Relaxed surfaces of CaSO4 (Pnma)

Miller indices refer to the conventional cell with roughly a = 7.9 Å, b = 5.4 Å, c = 6.9 Å. A slab's termination, or an adsorbate's site, needn't be the most stable one. Unless it was free, the lattice is the bulk crystal's, which may come from another functional.

A (001) slab (8 Ca, 32 O and 8 S atoms), relaxed in r2SCAN with the first 20 atoms held:
48
Lattice="5.2997 0 0 0 7.8113 0 0 0 28.1259" pbc="T T F"
S 3.975 4.319 11.859
Ca 1.325 6.309 11.869
O 2.76 0.498 11.996
O 5.19 0.498 11.996
O 2.76 4.403 12.717
O 5.19 4.403 12.717
Ca 1.325 2.403 12.844
S 3.975 0.414 12.853
O 3.975 6.939 13.551
O 3.975 1.555 13.79
O 1.325 6.256 14.336
O 1.325 0.872 14.575
Ca 3.975 5.408 15.282
S 1.325 7.398 15.272
O 0.11 3.408 15.409
O 2.54 3.408 15.409
O 0.11 7.314 16.13
O 2.54 7.314 16.13
Ca 3.975 1.503 16.257
S 1.325 3.492 16.267
O 1.325 0.794 7.469
O 1.325 6.132 7.504
S 1.325 7.395 8.254
O 0.084 3.431 8.583
O 2.565 3.431 8.583
Ca 3.975 5.449 8.623
O 0.093 7.375 9.152
O 2.557 7.375 9.152
S 1.325 3.496 9.4
Ca 3.975 1.5 9.46
O 1.325 4.775 10.136
O 1.325 2.342 10.335
O 3.975 5.487 10.95
O 3.975 3.046 11.152
O 1.325 4.765 16.974
O 1.325 2.324 17.176
O 3.975 5.469 17.791
O 3.975 3.036 17.99
S 3.975 4.316 18.726
Ca 1.325 6.311 18.666
O 2.743 0.436 18.974
O 5.207 0.436 18.974
Ca 1.325 2.362 19.503
O 2.734 4.38 19.542
O 5.215 4.38 19.542
S 3.975 0.416 19.872
O 3.975 1.68 20.622
O 3.975 7.017 20.656

A (210) slab (16 Ca, 64 O and 16 S atoms), relaxed in r2SCAN with the first 32 atoms held:
96
Lattice="6.8262 0 0 0 13.1668 0 0 0 28.5281" pbc="T T F"
O 1.346 0.161 12.226
O 2.067 6.745 12.226
O 2.902 1.952 12.608
O 0.512 8.535 12.608
O 6.315 5.367 12.776
O 3.925 11.951 12.776
O 5.48 0.574 13.158
O 4.759 7.158 13.158
O 0.273 2.829 13.798
Ca 4.632 2.86 13.84
S 5.617 6.13 13.811
O 3.14 9.412 13.798
Ca 5.607 9.443 13.84
S 4.623 12.713 13.811
O 2.067 4.434 13.929
O 1.346 11.018 13.929
O 4.759 5.202 14.599
O 5.48 11.785 14.599
Ca 1.219 0.193 14.688
O 3.686 0.224 14.73
S 1.209 3.506 14.717
Ca 2.194 6.776 14.688
O 6.553 6.807 14.73
S 2.204 10.089 14.717
O 2.067 2.478 15.37
O 1.346 9.062 15.37
O 0.512 4.269 15.752
O 2.902 10.852 15.752
O 6.315 1.101 15.92
O 3.925 7.684 15.92
O 4.759 2.891 16.302
O 5.48 9.475 16.302
O 2.638 4.798 7.217
O 0.775 11.382 7.217
O 1.899 0.291 7.937
O 1.514 6.874 7.937
S 2.367 5.73 8.323
S 1.046 12.313 8.323
Ca 2.207 2.639 8.457
Ca 1.206 9.223 8.457
O 3.603 6.284 8.923
O 6.636 12.868 8.923
O 1.687 4.849 9.349
O 1.726 11.433 9.349
O 4.195 2.984 9.402
O 6.044 9.568 9.402
O 5.884 4.55 10.172
O 4.355 11.133 10.172
S 4.812 3.626 10.577
S 5.427 10.209 10.577
O 3.166 0.49 10.68
O 1.406 2.125 10.727
O 0.247 7.073 10.68
O 2.007 8.709 10.727
Ca 5.477 0.116 10.814
Ca 4.762 6.7 10.814
O 3.807 4.417 11.36
O 6.433 11 11.36
O 5.377 2.569 11.451
Ca 1.236 4.473 11.538
O 4.862 9.153 11.451
Ca 2.177 11.057 11.538
S 2.224 1.186 11.561
S 1.189 7.769 11.561
S 5.637 1.867 16.967
Ca 5.59 5.163 16.99
S 4.602 8.45 16.967
Ca 4.65 11.746 16.99
O 1.964 0.483 17.077
O 1.449 7.067 17.077
O 3.02 5.219 17.168
O 0.394 11.802 17.168
Ca 2.064 2.936 17.714
Ca 1.349 9.52 17.714
O 4.82 0.927 17.801
O 6.579 2.563 17.848
O 5.42 7.51 17.801
O 3.66 9.146 17.848
S 2.014 6.01 17.951
S 1.399 12.594 17.951
O 0.942 5.086 18.356
O 2.471 11.67 18.356
O 0.782 0.068 19.126
O 2.631 6.651 19.126
O 5.139 4.787 19.179
O 5.1 11.37 19.179
O 3.223 3.351 19.605
O 0.19 9.935 19.605
Ca 5.62 0.413 20.071
Ca 4.62 6.997 20.071
S 4.459 3.906 20.205
S 5.78 10.49 20.205
O 5.312 2.762 20.591
O 4.927 9.345 20.591
O 4.188 4.838 21.311
O 6.051 11.421 21.311

A (211) slab (16 Ca, 64 O and 16 S atoms), relaxed in r2SCAN with the first 42 atoms held:
96
Lattice="8.642 0 0 -2.1418 11.4505 0 0 0 27.0606" pbc="T T F"
O 3.191 8.193 11.235
O 0.043 0.564 11.565
Ca 0.15 5.042 11.569
S 1.768 7.934 11.592
O -1.7 9.196 11.661
S 7.945 1.763 12.008
O 4.261 3.147 11.963
O -1.217 6.863 11.965
Ca 4.171 10.33 11.977
O 6.522 1.389 12.242
S 2.839 2.773 12.197
Ca 4.471 5.656 12.228
O 1.217 9.124 12.24
O 1.7 6.79 12.544
O 2.099 3.971 12.64
S 6.874 8.052 12.613
Ca -0.15 10.944 12.635
O 5.451 7.793 12.97
O -0.146 2.327 13.24
O 6.42 4.514 13.221
O 2.771 1.744 13.272
O -1.028 8.411 13.839
O 5.538 10.599 13.821
O 2.621 11.181 13.789
O -0.06 5.133 14.091
Ca 5.542 1.981 14.425
S 7.16 4.873 14.448
O 3.293 8.954 14.421
O 3.691 6.135 14.516
O 1.011 0.086 14.818
O 4.175 3.802 14.821
Ca 0.921 7.269 14.833
S 2.553 10.152 14.864
Ca 1.221 2.595 15.083
O 6.609 6.063 15.096
O 1.13 9.778 15.098
S 6.089 11.162 15.053
O 7.092 3.729 15.4
O 7.491 0.911 15.496
S 3.624 4.991 15.468
Ca 5.242 7.883 15.491
O 2.201 4.732 15.826
O 4.593 9.947 7.488
O 6.096 4.655 8.149
O 2.477 6.001 8.122
O -1.834 10.37 8.458
S 5.321 10.558 8.587
O 3.438 0.833 8.714
O 3.386 3.81 8.688
O 7.27 0.57 8.759
Ca 3.449 8.018 8.848
O 1.889 9.899 8.852
S 2.555 4.943 9.149
O 5.549 6.914 9.058
S 6.314 5.622 9.209
O -0.921 6.061 9.334
Ca 0.97 1.245 9.38
O 1.232 4.412 9.528
Ca -1.012 8.421 9.551
S 1.508 11.106 9.587
Ca 5.084 2.726 9.659
O 4.903 9.82 9.831
O 0.179 10.84 10.259
O 3.177 5.569 10.355
O 1.042 7.602 10.354
O 5.917 4.94 10.492
O 4.65 0.023 10.62
O 8.013 2.751 10.902
O 2.31 2.184 10.97
O 3.082 10.741 16.09
O 6.021 10.174 16.159
O 2.884 1.452 16.44
O -0.525 7.986 16.568
O 4.35 5.323 16.706
O 2.215 7.356 16.705
O 5.213 2.085 16.801
O 0.489 3.105 17.229
Ca 0.308 10.2 17.402
S 3.884 1.819 17.474
Ca 6.404 4.504 17.509
O 4.159 8.514 17.533
Ca 6.564 0.23 17.68
O 6.313 6.864 17.727
S -0.922 7.304 17.851
S 2.837 7.982 17.912
O -0.157 6.011 18.002
O 3.503 3.026 18.209
Ca 1.943 4.907 18.212
O 4.096 0.641 18.347
O 0.264 0.905 18.302
O 2.006 9.115 18.372
S 0.071 2.367 18.474
O 7.226 2.556 18.602
O 2.915 6.925 18.938
O -0.704 8.27 18.911
O 0.799 2.978 19.573

A (110) slab (12 Ca, 48 O and 12 S atoms), relaxed in r2SCAN with the first 30 atoms held:
72
Lattice="6.8262 0 0 0 9.4395 0 0 0 28.6823" pbc="T T F"
O 2.067 9.346 11.778
Ca 1.219 6.964 11.896
O 1.346 4.503 11.96
O 5.48 5.45 12.337
O 3.14 2.945 12.372
Ca 5.607 2.989 12.401
O 4.759 0.606 12.519
O 6.315 8.231 12.755
S 2.204 3.89 13.013
S 5.617 9.294 13.477
O 2.902 4.954 13.734
O 1.346 3.138 13.971
Ca 2.194 0.756 14.088
O 6.553 0.799 14.118
O 2.067 7.735 14.153
O 4.759 8.682 14.529
O 0.273 6.177 14.564
Ca 4.632 6.221 14.594
O 5.48 3.838 14.712
O 3.925 2.023 14.948
S 1.209 7.122 15.205
S 4.623 3.087 15.67
O 0.512 8.186 15.927
O 2.067 6.37 16.163
O 1.346 1.527 16.346
Ca 1.219 3.988 16.281
O 3.686 4.031 16.311
O 5.48 2.474 16.722
Ca 5.607 0.013 16.787
O 4.759 7.07 16.904
O 0.796 7.322 7.69
O 2.669 5.744 7.762
Ca 0.677 0.122 8.039
O 4.182 2.828 8.054
O 5.116 0.565 8.268
O 6.599 2.421 8.359
S 1.928 6.782 8.478
S 5.213 2.013 8.698
O 2.749 7.977 8.858
Ca 2.498 3.92 9.412
O 1.442 6.119 9.734
O 2.096 1.265 9.754
O 4.982 2.021 10.17
O 0.231 9.271 10.235
O 4.19 4.937 10.413
O 5.606 6.911 10.392
Ca 4.366 9.001 10.355
S 1.235 0.736 10.854
S 4.727 6.055 11.195
O 0.613 1.816 11.59
O 3.643 6.938 11.73
O 3.183 0.039 16.952
O 6.213 5.161 17.092
S 2.1 0.921 17.487
S 5.591 6.241 17.828
O 1.22 0.066 18.29
O 2.637 2.039 18.269
Ca 2.46 7.416 18.327
O 6.595 7.145 18.447
O 1.844 4.956 18.513
O 5.385 0.858 18.949
O 4.73 5.712 18.928
Ca 4.328 3.057 19.271
O 4.077 8.44 19.825
S 1.613 4.964 19.985
S 4.899 0.195 20.204
O 0.227 4.556 20.323
O 1.71 6.412 20.415
O 2.644 4.149 20.628
Ca 6.149 6.855 20.643
O 4.157 1.233 20.92
O 6.03 9.094 20.993
